Relaxed point defects in Be2Al2O5 (C2221)

Each is one defect in a periodic cell, named by the atoms that it adds and removes. Nearby atoms may have rearranged, and its site needn't be the most stable one. Unless it was free, the lattice is the bulk crystal's, which may come from another functional.

One interstitial Cu atom (Al24Be24CuO60, charge +1), loosely relaxed in r2SCAN:
109
Lattice="6.6514 -7.2572 0 -6.6514 -7.2572 0 0 4.8382 -8.8932" pbc="T T T"
Al 1.266 -7.237 -8.89
Al 1.296 -2.423 -8.869
Al 2.901 0.023 -8.835
Be 5.386 -1.548 -8.458
Be -1.27 0.886 -8.47
Be -1.239 -4.011 -8.39
O -0.002 -8.038 -7.798
O -4.128 -5.656 -7.824
O 4.111 -5.674 -7.764
O -1.438 -5.562 -7.798
O 1.436 -5.555 -7.774
O 2.54 -3.264 -7.805
O -5.216 -3.151 -7.798
O -2.532 -3.249 -7.783
O 0.011 -3.197 -7.782
O 5.216 -3.131 -7.8
O -4.116 -0.843 -7.845
O -1.436 -0.711 -7.824
O 1.444 -0.7 -7.77
O -0.009 1.654 -7.801
O 4.124 -0.847 -7.744
Be 1.258 -8.852 -7.211
Be 1.273 -3.965 -7.11
Be 1.247 0.887 -7.131
Al -1.286 -7.278 -6.685
Al -2.909 -4.811 -6.726
Al 5.381 -4.837 -6.691
Al -1.27 -2.362 -6.729
Al 3.786 -2.416 -6.672
Al -2.856 0.009 -6.695
Be 1.271 -5.713 -6.217
Be -5.394 -3.329 -6.25
Be 1.269 -0.855 -6.219
O -2.575 -6.416 -5.668
O -0.003 -11.323 -5.574
O -1.437 -8.95 -5.552
O 1.42 -9.012 -5.64
O -0.02 -6.496 -5.591
O -1.464 -4.057 -5.638
O 1.435 -4.148 -5.551
O 4.125 -3.993 -5.614
O -2.551 -1.572 -5.63
O -0.005 -1.63 -5.575
O -1.445 0.725 -5.57
O 1.416 0.727 -5.578
O 2.511 -6.448 -5.526
O -4.123 -4.003 -5.534
O 2.534 -1.564 -5.519
Be -1.384 -5.598 -5.066
Be 5.394 -3.298 -4.9
Be -1.282 -0.864 -4.922
Al 1.271 -7.51 -4.668
Al -5.395 -4.857 -4.468
Al 2.905 -4.817 -4.463
Al -3.78 -2.444 -4.465
Al -3.795 -7.234 -4.439
Al 1.262 -2.387 -4.449
Be -1.35 -3.832 -4.093
Be -1.303 -8.796 -4.005
Be 5.397 -6.372 -4.016
O -1.718 -5.374 -3.542
O 2.523 -8.08 -3.432
O -4.151 -5.662 -3.375
O 2.558 -3.168 -3.386
O -1.436 -0.701 -3.368
O -1.44 -10.387 -3.349
O 1.437 -10.376 -3.342
O -2.514 -8.082 -3.266
O 0.005 -8.078 -3.349
Cu -0.004 -5.785 -3.336
O 4.149 -5.665 -3.314
O -2.556 -3.158 -3.311
O -0.006 -3.167 -3.35
O 1.433 -0.702 -3.336
O -0.002 1.652 -3.346
O 1.715 -5.391 -3.155
Be 1.313 -8.789 -2.68
Be -5.401 -6.372 -2.681
Be 1.348 -3.841 -2.614
Al -1.269 -2.37 -2.254
Al -2.87 -9.703 -2.233
Al 3.793 -7.235 -2.246
Al 5.395 -4.858 -2.222
Al -2.909 -4.805 -2.235
Al -1.257 -7.519 -2.024
Be 1.259 -10.552 -1.793
Be 1.274 -0.869 -1.786
Be 1.39 -5.601 -1.626
O 4.114 -8.82 -1.165
O -2.498 -6.441 -1.191
O 4.118 -4.011 -1.155
O 0.003 -11.321 -1.119
O -1.41 -9.016 -1.066
O 1.45 -8.945 -1.133
O -4.105 -8.834 -1.085
O -5.205 -6.544 -1.133
O 0.025 -6.495 -1.094
O 5.228 -6.537 -1.115
O -1.438 -4.138 -1.14
O 1.457 -4.057 -1.069
O -4.125 -3.986 -1.074
O 0.001 -1.635 -1.127
O 2.577 -6.409 -1.007
Be 5.382 -8.128 -0.462
Be -1.266 -5.697 -0.489
Be -1.264 -10.584 -0.449
Al 2.865 -9.662 -0.009
Al -3.779 -7.247 -0.039
Al 1.262 -2.396 -0.003

One interstitial Cu atom (Al24Be24CuO60, charge +3, atomic moments summing to 1.9 μB), loosely relaxed in r2SCAN:
109
Lattice="6.6514 -7.2572 0 -6.6514 -7.2572 0 0 4.8382 -8.8932" pbc="T T T"
Al 1.29 -7.278 -8.887
Al -3.768 -2.423 -8.889
Al 1.305 -2.412 -8.88
Al 2.874 -0.035 -8.871
Be -1.25 0.891 -8.459
Be -1.23 -3.985 -8.412
Be 5.415 -1.601 -8.406
O 0.02 -8.027 -7.76
O -4.103 -5.689 -7.83
O -1.395 -5.57 -7.787
O 1.436 -5.579 -7.787
O -2.514 -3.267 -7.779
O 2.543 -3.277 -7.801
O -5.173 -3.158 -7.753
O 0.012 -3.198 -7.791
O 5.238 -3.156 -7.795
O -4.096 -0.847 -7.819
O -1.408 -0.719 -7.804
O 1.45 -0.735 -7.792
O 0.014 1.644 -7.796
O 4.13 -5.681 -7.75
O 4.137 -0.848 -7.745
Be 1.252 -4.004 -7.175
Be 1.284 -8.823 -7.14
Be 1.262 0.881 -7.12
Al -2.846 -4.861 -6.782
Al -1.269 -7.191 -6.735
Al 5.41 -4.841 -6.676
Al 3.811 -2.408 -6.667
Al -1.261 -2.349 -6.714
Al -2.822 0.005 -6.688
Be 1.362 -5.811 -6.29
Be 1.261 -0.906 -6.261
Be -5.345 -3.317 -6.212
O 1.449 -8.97 -5.569
O -1.401 -8.939 -5.554
O -2.568 -6.413 -5.618
O 1.405 -4.206 -5.585
O -1.47 -3.985 -5.643
O 4.131 -3.994 -5.601
O -2.539 -1.551 -5.615
O -1.425 0.734 -5.551
O 1.412 0.721 -5.579
O 0.036 -11.308 -5.546
O -0.023 -6.484 -5.465
O 2.55 -6.447 -5.506
O 0.021 -1.643 -5.548
O 2.542 -1.563 -5.509
O -4 -4.017 -5.437
Be 5.396 -3.287 -4.897
Be -1.261 -0.877 -4.906
Al 1.301 -7.387 -4.516
Al -3.89 -7.198 -4.513
Cu -0.067 -4.69 -4.48
Be -1.582 -6.622 -4.405
Al -5.415 -4.759 -4.36
Al 2.952 -4.842 -4.446
Be -2.385 -4.285 -4.427
Al -3.801 -2.319 -4.433
Al 1.311 -2.212 -4.334
Be -1.235 -8.833 -3.996
Be 5.398 -6.378 -4.008
O -2.369 -7.812 -3.456
O -1.54 -5.408 -3.477
O -1.465 -10.3 -3.353
O 2.532 -8.074 -3.369
O -4.106 -5.631 -3.364
O 2.589 -3.228 -3.387
O -1.426 -0.735 -3.356
O 1.401 -10.364 -3.318
O 0.021 -8.005 -3.313
O 4.127 -5.686 -3.27
O 1.375 -5.466 -3.348
O -2.635 -3.24 -3.313
O 0.124 -3.155 -3.319
O 1.485 -0.678 -3.306
O 0.006 1.635 -3.303
Be 1.288 -8.789 -2.639
Be -5.36 -6.359 -2.647
Be 1.38 -3.84 -2.585
Al -1.273 -2.467 -2.308
Al -2.842 -9.824 -2.165
Al 3.808 -7.294 -2.214
Al 5.413 -5.002 -2.103
Al -2.874 -4.828 -2.114
Al -1.216 -7.481 -2.01
Be 1.262 -10.553 -1.759
Be 1.252 -5.683 -1.749
Be 1.284 -0.866 -1.744
O 4.134 -8.87 -1.176
O -2.494 -6.451 -1.163
O 0.016 -11.352 -1.099
O -1.427 -9.02 -1.09
O 1.438 -8.965 -1.104
O -4.077 -8.858 -1.098
O -5.189 -6.555 -1.107
O 5.238 -6.581 -1.084
O 0.013 -6.491 -1.112
O 2.535 -6.42 -1.102
O -1.419 -4.146 -1.129
O 1.475 -4.123 -1.097
O 4.152 -4.058 -1.122
O -4.119 -4.002 -1.053
O 0.025 -1.674 -1.145
Be 5.406 -8.189 -0.463
Be -1.237 -5.708 -0.461
Be -1.225 -10.6 -0.443
Al 2.895 -9.675 -0.008
Al 1.278 -2.423 0

One interstitial Cu atom (Al24Be24CuO60, charge -1), relaxed in r2SCAN:
109
Lattice="6.6514 -7.2572 0 -6.6514 -7.2572 0 0 4.8382 -8.8932" pbc="T T T"
Al 2.827 -4.894 -8.863
Al 2.801 -0.072 -8.808
Be -1.277 -4 -8.447
Be 5.349 -1.588 -8.41
Be -1.3 0.89 -8.401
O 2.498 -3.278 -7.862
O -5.204 -3.209 -7.879
O -0.01 -8.063 -7.815
O -4.146 -5.693 -7.798
O -1.417 -5.574 -7.794
O 1.423 -5.56 -7.765
O -2.545 -3.283 -7.771
O -0.025 -3.222 -7.786
O 5.217 -3.151 -7.786
O -4.153 -0.876 -7.82
O -1.49 -0.72 -7.762
O -0.035 1.637 -7.759
O 4.093 -5.678 -7.699
O 4.091 -0.872 -7.722
O 1.4 -0.7 -7.731
Be 1.239 -8.899 -7.211
Be 1.258 -3.932 -7.092
Be 1.229 0.861 -7.102
Al -1.245 -7.212 -6.714
Al -2.833 -4.885 -6.693
Al -1.305 -2.428 -6.684
Al 5.363 -4.782 -6.613
Al 3.799 -2.43 -6.645
Al -2.895 -0.002 -6.634
Be -5.203 -3.506 -6.383
Be 1.289 -5.693 -6.215
Be 1.246 -0.891 -6.208
O 1.366 -9.205 -5.697
O -1.329 -8.794 -5.671
O -6.537 -4.085 -5.658
O 4.06 -3.965 -5.657
O -2.526 -6.434 -5.612
O 0.019 -6.425 -5.564
O -4.038 -4.109 -5.571
O -1.434 -4.11 -5.57
O 1.423 -4.097 -5.553
O -0.04 -1.656 -5.565
O -2.596 -1.612 -5.601
O 1.417 0.684 -5.554
O 2.518 -6.393 -5.474
O 2.527 -1.6 -5.511
O -1.479 0.685 -5.502
Be -0.047 -9.746 -5.22
Be -1.291 -5.696 -4.896
Be -1.321 -0.922 -4.88
Al -5.366 -4.935 -4.454
Al -3.799 -7.308 -4.446
Al 2.952 -4.739 -4.356
Al -3.834 -2.5 -4.434
Al 1.206 -2.42 -4.439
Al 1.275 -6.919 -4.249
Be -1.2 -8.498 -4.108
Be -1.313 -3.948 -4.006
Be 5.321 -6.449 -3.944
Cu 5.003 -3.606 -3.839
O -0.206 -9.61 -3.712
O 1.691 -10.764 -3.353
O 2.35 -8.186 -3.437
O -4.115 -5.818 -3.38
O -1.523 -5.472 -3.365
O -2.525 -8.121 -3.318
O -0.06 -7.504 -3.271
O -2.54 -3.235 -3.294
O -0.055 -3.207 -3.332
O 2.399 -3.188 -3.321
O -1.491 -0.827 -3.325
O 1.383 -0.767 -3.33
O -0.041 1.54 -3.332
O 3.986 -5.944 -3.217
O 1.447 -5.438 -3.247
Be 0.864 -8.779 -2.806
Be -5.423 -6.452 -2.692
Be 1.2 -3.93 -2.64
Al -2.933 -4.819 -2.276
Al -2.899 -9.802 -2.187
Al 3.651 -7.419 -2.229
Al -1.296 -2.446 -2.217
Al -1.374 -7.248 -2.148
Al 5.25 -5.036 -2.086
Be 1.268 -10.61 -1.858
Be 1.244 -0.931 -1.782
Be 1.194 -5.674 -1.686
O 1.316 -9.002 -1.228
O -0.021 -11.383 -1.117
O -1.464 -8.996 -1.11
O -4.133 -8.89 -1.094
O 4.058 -8.891 -1.128
O -5.237 -6.589 -1.136
O 5.175 -6.623 -1.058
O 2.446 -6.479 -1.062
O -2.596 -6.407 -1.136
O -1.48 -4.122 -1.068
O 1.375 -4.125 -1.079
O -0.033 -1.682 -1.109
O -0.077 -6.457 -1.03
O 4.049 -4.108 -0.976
O -4.131 -4.02 -1.038
Be -1.278 -10.609 -0.474
Be 5.353 -8.161 -0.449
Be -1.335 -5.681 -0.423
Al 1.198 -7.404 -0.099
Al 1.248 -12.121 -0.017
Al -3.81 -7.301 -0.041
Al 1.245 -2.483 -0.02

One interstitial Cu atom (Al24Be24CuO60, charge -3), loosely relaxed in r2SCAN:
109
Lattice="6.6514 -7.2572 0 -6.6514 -7.2572 0 0 4.8382 -8.8932" pbc="T T T"
Al 1.281 -7.217 -8.871
Al 1.261 2.702 -8.587
Be -1.353 -3.976 -8.487
Be 5.375 -1.422 -8.401
Be -1.226 0.816 -8.362
O -0.034 -3.262 -7.951
O 2.502 -3.262 -7.89
O -4.136 -5.6 -7.796
O 1.435 -5.601 -7.842
O 4.133 -5.64 -7.794
O -1.454 -5.526 -7.801
O -2.597 -3.218 -7.834
O -4.107 -0.784 -7.763
O -1.464 -0.703 -7.837
O 1.498 -0.648 -7.85
O -0.014 -7.953 -7.698
O 5.144 -3.064 -7.735
O 4.105 -0.771 -7.728
O 0.014 1.655 -7.719
O -5.213 -3.031 -7.642
Be 1.205 -4.064 -7.322
Be 1.27 -8.73 -7.079
Be 1.291 0.893 -7.109
Al -1.323 -2.4 -6.814
Al 5.347 -4.813 -6.657
Al 3.767 -2.383 -6.682
Al -2.82 0.026 -6.658
Al -2.814 -4.846 -6.571
Al -1.316 -7.171 -6.536
Be 1.316 -5.768 -6.264
Be 1.335 -0.88 -6.306
Be -5.398 -3.203 -6.092
O 0.076 -1.649 -6.059
O 1.492 -4.24 -5.792
O -1.498 -3.9 -5.705
O -1.449 0.867 -5.655
O 2.571 -6.466 -5.58
O -2.645 -6.413 -5.613
O 4.077 -3.972 -5.603
O -2.538 -1.546 -5.633
O 1.411 0.713 -5.554
O -0.018 -11.281 -5.537
O -1.458 -8.937 -5.522
O 1.426 -8.937 -5.529
O 0.039 -6.444 -5.49
O -4.134 -3.98 -5.48
O 2.504 -1.624 -5.54
Be 5.335 -3.287 -4.898
Be -1.213 -1.126 -4.864
Al 1.131 -2.779 -4.85
Al 1.339 -7.369 -4.473
Al -3.801 -7.239 -4.425
Al -5.398 -4.858 -4.422
Al 2.83 -4.905 -4.409
Al -3.705 -2.483 -4.387
Be -0.537 -5.477 -4.285
Be -1.147 -3.315 -4.255
Be 5.345 -6.305 -4.108
Be -1.297 -8.82 -3.975
O 0.078 -4.171 -3.776
O 2.456 -3.31 -3.47
O -1.459 -10.41 -3.35
O 2.587 -8.223 -3.377
O 1.594 -5.921 -3.424
O -4.127 -5.621 -3.354
Cu -0.014 -1.629 -3.384
O -1.557 -0.421 -3.444
O 1.437 -10.429 -3.325
O -2.601 -8.194 -3.281
O -0.002 -8.122 -3.337
O 4.116 -5.572 -3.305
O -0.002 1.681 -3.319
O -1.525 -5.897 -3.214
O -2.469 -3.329 -3.249
O 1.519 -0.476 -3.149
Be 1.267 -8.859 -2.705
Be 1.016 -3.529 -2.597
Be -5.352 -6.34 -2.509
Al -2.954 -9.733 -2.276
Al 3.782 -7.226 -2.266
Al -2.802 -4.93 -2.311
Al -1.301 -7.367 -2.19
Al 5.391 -4.822 -2.24
Be 1.315 -5.68 -1.922
Al -1.2 -2.657 -1.873
Be 1.301 -10.576 -1.774
Be 1.178 -1.29 -1.843
O 1.455 -4.247 -1.263
O 1.452 -8.995 -1.16
O 4.145 -8.83 -1.155
O 4.099 -3.991 -1.163
O -0.007 -11.296 -1.11
O -1.484 -8.996 -1.138
O -2.553 -6.455 -1.111
O 0.006 -6.51 -1.149
O 2.56 -6.45 -1.102
O 5.197 -6.479 -1.068
O -4.062 -3.984 -1.089
O -4.18 -8.855 -1.012
O -5.206 -6.341 -0.965
O -1.394 -4.205 -1.034
O -0.032 -1.485 -0.707
Be -1.286 -10.551 -0.461
Be -1.257 -5.747 -0.486
Be 5.319 -8.02 -0.391
Al 2.887 -9.674 -0.055
Al 1.268 -7.237 -0.068
Al 2.816 -4.797 -0.065
Al -3.832 -7.166 -0.022

One interstitial Cu atom (Al24Be24CuO60, charge -2, atomic moments summing to 0.6 μB), loosely relaxed in r2SCAN:
109
Lattice="6.6514 -7.2572 0 -6.6514 -7.2572 0 0 4.8382 -8.8932" pbc="T T T"
Al 1.266 -7.241 -8.883
Al -3.789 -2.388 -8.853
Al 1.27 2.517 -8.785
Be -1.308 -3.972 -8.458
Be 5.371 -1.458 -8.407
Be -1.242 0.806 -8.373
O 2.52 -3.263 -7.889
O -0.009 -3.22 -7.885
O 4.12 -5.663 -7.786
O -4.124 -5.638 -7.81
O 1.43 -5.605 -7.836
O -1.435 -5.533 -7.79
O -2.562 -3.241 -7.794
O 5.164 -3.093 -7.755
O -4.125 -0.818 -7.8
O -1.46 -0.722 -7.818
O 1.475 -0.68 -7.81
O 0.001 1.635 -7.756
O -0.015 -7.982 -7.725
O -5.206 -3.089 -7.713
O 4.108 -0.795 -7.724
Be 1.235 -4.05 -7.295
Be 1.25 -8.775 -7.106
Be 1.286 0.89 -7.111
Al -1.308 -2.4 -6.758
Al 5.359 -4.805 -6.691
Al 3.775 -2.401 -6.676
Al -2.864 0.013 -6.696
Al -2.804 -4.845 -6.577
Al -1.309 -7.179 -6.547
Be 1.311 -5.778 -6.265
Be -5.384 -3.251 -6.172
Be 1.314 -0.866 -6.244
O 0.016 -1.593 -5.872
O 1.515 -4.238 -5.77
O -1.485 -3.907 -5.664
O -0.013 -11.298 -5.567
O 1.427 -8.961 -5.558
O 2.57 -6.477 -5.582
O -2.639 -6.418 -5.618
O 4.095 -3.999 -5.603
O -2.55 -1.533 -5.631
O 1.412 0.714 -5.558
O -1.433 0.8 -5.632
O -1.459 -8.952 -5.526
O 0.043 -6.455 -5.495
O -4.127 -3.987 -5.507
O 2.497 -1.642 -5.528
Be -1.259 -0.835 -4.982
Be 5.349 -3.296 -4.902
Al 1.199 -2.805 -4.773
Al 1.332 -7.372 -4.472
Al -5.395 -4.834 -4.459
Al -3.775 -7.236 -4.419
Al 2.836 -4.924 -4.409
Al -3.732 -2.477 -4.418
Be -0.577 -5.485 -4.315
Be -1.151 -3.37 -4.213
Be 5.358 -6.258 -4.077
Be -1.291 -8.826 -3.977
O 0.083 -4.213 -3.783
O -1.528 -0.417 -3.465
O 2.592 -8.225 -3.383
O 1.615 -5.926 -3.402
O -4.124 -5.599 -3.378
O 2.45 -3.335 -3.433
O -1.459 -10.414 -3.35
O 1.436 -10.426 -3.335
O -2.593 -8.203 -3.28
O 0.002 -8.123 -3.337
O 4.124 -5.574 -3.303
O -2.493 -3.342 -3.265
Cu 0 -1.594 -3.332
O -0.002 1.714 -3.335
O -1.536 -5.904 -3.211
O 1.509 -0.442 -3.164
Be 1.273 -8.853 -2.699
Be -5.359 -6.256 -2.603
Be 0.97 -3.53 -2.605
Al -2.96 -9.724 -2.267
Al 3.778 -7.218 -2.273
Al -2.815 -4.95 -2.3
Al -1.291 -7.37 -2.184
Al 5.381 -4.795 -2.236
Be 1.293 -5.663 -1.905
Al -1.285 -2.691 -1.925
Be 1.29 -10.583 -1.788
Be 1.257 -0.765 -1.643
O 1.453 -8.997 -1.157
O 4.134 -8.844 -1.155
O 1.412 -4.127 -1.184
O 4.096 -3.984 -1.153
O -0.008 -11.311 -1.11
O -1.457 -8.99 -1.113
O -2.563 -6.479 -1.097
O 0.009 -6.492 -1.134
O 5.195 -6.497 -1.079
O 2.553 -6.402 -1.087
O -4.091 -4.018 -1.094
O -4.148 -8.816 -1.035
O -5.23 -6.441 -1.035
O -1.442 -4.221 -1.036
O -0.008 -1.487 -0.825
Be -1.283 -10.544 -0.452
Be -1.276 -5.768 -0.471
Be 5.33 -8.049 -0.422
Al 2.862 -9.683 -0.054
Al 1.273 -7.204 -0.032
Al 2.837 -4.806 -0.022

One interstitial Cu atom (Al24Be24CuO60, atomic moments summing to 0.8 μB), loosely relaxed in r2SCAN:
109
Lattice="6.6514 -7.2572 0 -6.6514 -7.2572 0 0 4.8382 -8.8932" pbc="T T T"
Al 2.878 0.025 -8.854
Al 1.259 2.492 -8.831
Be -1.261 0.882 -8.46
Be -1.266 -3.975 -8.431
Be 5.382 -1.519 -8.439
O 0 -8.021 -7.775
O 4.118 -5.672 -7.764
O -4.122 -5.644 -7.805
O -1.435 -5.54 -7.798
O 1.426 -5.545 -7.777
O 2.525 -3.251 -7.816
O -2.54 -3.242 -7.767
O 0.001 -3.183 -7.8
O -5.228 -3.128 -7.766
O 5.2 -3.119 -7.785
O -4.12 -0.84 -7.83
O -1.424 -0.702 -7.812
O 1.444 -0.687 -7.766
O -0.008 1.656 -7.779
O 4.124 -0.822 -7.726
Be 1.262 -8.802 -7.139
Be 1.258 -3.963 -7.124
Be 1.261 0.894 -7.118
Al -1.268 -2.341 -6.751
Al -1.272 -7.245 -6.654
Al -2.879 -4.812 -6.694
Al 5.37 -4.845 -6.668
Al 3.794 -2.415 -6.669
Al -2.865 0.008 -6.692
Be 1.258 -5.739 -6.227
Be -5.405 -3.29 -6.209
Be 1.277 -0.84 -6.218
O -0.013 -11.323 -5.561
O 1.426 -8.976 -5.586
O 2.534 -6.457 -5.582
O -2.568 -6.395 -5.635
O -1.477 -4.064 -5.617
O 1.431 -4.129 -5.555
O 4.099 -4.01 -5.598
O -2.527 -1.578 -5.621
O 0.005 -1.623 -5.6
O -1.444 0.732 -5.564
O 1.424 0.725 -5.567
O -1.444 -8.97 -5.54
O -0.017 -6.482 -5.545
O -4.13 -3.997 -5.527
O 2.545 -1.563 -5.521
Be -1.368 -5.664 -4.885
Be 5.368 -3.319 -4.89
Be -1.268 -0.854 -4.911
Al 1.302 -7.38 -4.504
Al -5.398 -4.849 -4.453
Al -3.779 -2.461 -4.455
Al 1.311 -2.406 -4.496
Al -3.771 -7.237 -4.411
Al 2.855 -4.885 -4.433
Be -1.194 -3.622 -4.181
Be -1.278 -8.832 -3.988
Be 5.382 -6.371 -4
O 2.573 -8.21 -3.401
O 1.683 -5.923 -3.357
O -4.144 -5.652 -3.375
O 2.497 -3.282 -3.352
O -1.472 -0.666 -3.363
O -1.438 -10.434 -3.34
O 1.433 -10.429 -3.333
O -2.576 -8.211 -3.277
O 0.001 -8.099 -3.338
O -1.685 -5.924 -3.314
O 4.14 -5.655 -3.296
Cu -0.001 -5.118 -3.336
O -2.498 -3.279 -3.326
O -0.002 -2.798 -3.338
O 1.467 -0.664 -3.313
O -0.004 1.643 -3.336
Be 1.277 -8.83 -2.684
Be -5.388 -6.371 -2.677
Be 1.194 -3.619 -2.498
Al 3.765 -7.238 -2.257
Al -2.872 -9.719 -2.219
Al -1.302 -7.386 -2.172
Al -2.863 -4.88 -2.246
Al 5.394 -4.842 -2.222
Al -1.321 -2.386 -2.191
Be 1.277 -10.576 -1.785
Be 1.371 -5.661 -1.783
Be 1.256 -0.857 -1.772
O 0.007 -11.323 -1.11
O -1.429 -8.979 -1.094
O 1.444 -8.967 -1.129
O -4.133 -8.838 -1.068
O 4.098 -8.818 -1.148
O -5.218 -6.529 -1.115
O -2.535 -6.451 -1.107
O 0.019 -6.481 -1.129
O 5.217 -6.532 -1.095
O -1.434 -4.126 -1.13
O 1.472 -4.064 -1.062
O -4.107 -4.006 -1.074
O 4.122 -4.004 -1.139
O -0.016 -1.62 -1.078
O 2.568 -6.395 -1.029
Be -1.255 -10.558 -0.45
Be -1.257 -5.724 -0.477
Be 5.365 -8.099 -0.445
Al 1.269 -12.1 -0.007
Al 2.847 -9.67 -0.003
Al -3.791 -7.249 -0.008
Al 1.277 -7.244 -0.009

One interstitial Cu atom (Al24Be24CuO60, charge +2, atomic moments summing to 1 μB), loosely relaxed in r2SCAN:
109
Lattice="6.6514 -7.2572 0 -6.6514 -7.2572 0 0 4.8382 -8.8932" pbc="T T T"
Al 1.29 -7.275 -8.89
Al 1.301 -2.409 -8.878
Al 2.867 -0.033 -8.869
Al 1.275 2.424 -8.878
Be -1.25 0.883 -8.452
Be -1.238 -3.983 -8.418
Be 5.401 -1.603 -8.41
O 0.014 -8.05 -7.79
O -4.102 -5.686 -7.818
O -1.402 -5.569 -7.798
O 1.433 -5.599 -7.795
O -2.523 -3.26 -7.802
O 2.541 -3.282 -7.809
O -5.181 -3.161 -7.754
O 0.012 -3.202 -7.797
O 5.221 -3.158 -7.79
O -4.102 -0.854 -7.824
O -1.413 -0.723 -7.805
O 1.449 -0.739 -7.776
O 0.012 1.638 -7.781
O 4.129 -5.686 -7.749
O 4.129 -0.851 -7.741
Be 1.258 -4.017 -7.171
Be 1.276 -8.831 -7.144
Be 1.265 0.879 -7.11
Al -2.842 -4.843 -6.758
Al -1.26 -7.204 -6.748
Al 5.398 -4.848 -6.664
Al -1.27 -2.367 -6.707
Al 3.804 -2.424 -6.653
Al -2.839 0 -6.684
Be 1.317 -5.826 -6.279
Be -5.359 -3.322 -6.212
Be 1.26 -0.911 -6.241
O -1.498 -3.968 -5.684
O -1.421 -8.982 -5.555
O 1.443 -8.987 -5.574
O -2.561 -6.419 -5.629
O 1.425 -4.236 -5.616
O 4.116 -4.017 -5.593
O -2.544 -1.547 -5.617
O -1.43 0.73 -5.553
O 1.418 0.72 -5.57
O 0.019 -11.318 -5.544
O -0.026 -6.608 -5.515
O 2.539 -6.467 -5.514
O -4.039 -4.012 -5.455
O 0.016 -1.643 -5.536
O 2.535 -1.57 -5.496
Be 5.374 -3.296 -4.895
Be -1.268 -0.878 -4.904
Al 1.289 -7.395 -4.52
Al -3.858 -7.192 -4.508
Be -1.505 -6.557 -4.464
Cu -0.046 -4.637 -4.506
Al 2.907 -4.854 -4.444
Al -5.412 -4.764 -4.375
Be -2.248 -4.243 -4.389
Al -3.809 -2.337 -4.448
Al 1.302 -2.177 -4.283
Be -1.24 -8.835 -4.003
Be 5.393 -6.376 -4.008
O -2.356 -7.804 -3.469
O -1.528 -5.391 -3.482
O 2.537 -8.086 -3.373
O -4.103 -5.622 -3.368
O 2.594 -3.229 -3.385
O -1.427 -0.717 -3.355
O 1.409 -10.374 -3.318
O -1.464 -10.307 -3.349
O 0.027 -8.029 -3.305
O 4.125 -5.683 -3.276
O 1.403 -5.48 -3.341
O -2.622 -3.222 -3.313
O 1.5 -0.644 -3.291
O 0.008 1.637 -3.307
O 0.167 -3.036 -3.211
Be 1.294 -8.798 -2.645
Be -5.346 -6.351 -2.649
Be 1.36 -3.82 -2.576
Al -1.249 -2.442 -2.294
Al -2.85 -9.824 -2.171
Al 3.805 -7.288 -2.22
Al 5.409 -4.996 -2.116
Al -2.857 -4.833 -2.132
Al -1.216 -7.477 -2.03
Be 1.267 -10.558 -1.762
Be 1.269 -5.688 -1.771
Be 1.271 -0.855 -1.729
O 4.133 -8.87 -1.175
O -2.493 -6.451 -1.168
O 0.015 -11.352 -1.108
O -1.43 -9.016 -1.099
O 1.443 -8.973 -1.11
O -4.086 -8.859 -1.097
O 5.229 -6.572 -1.085
O -5.185 -6.541 -1.107
O 0.015 -6.493 -1.117
O 2.539 -6.427 -1.094
O -1.419 -4.143 -1.12
O 1.482 -4.123 -1.084
O 4.151 -4.055 -1.123
O -4.109 -4.007 -1.064
O 0.017 -1.634 -1.089
Be -1.236 -5.708 -0.466
Be -1.223 -10.599 -0.449
Be 5.392 -8.185 -0.448
Al 2.89 -9.683 -0.009
Al -3.769 -7.262 -0.002
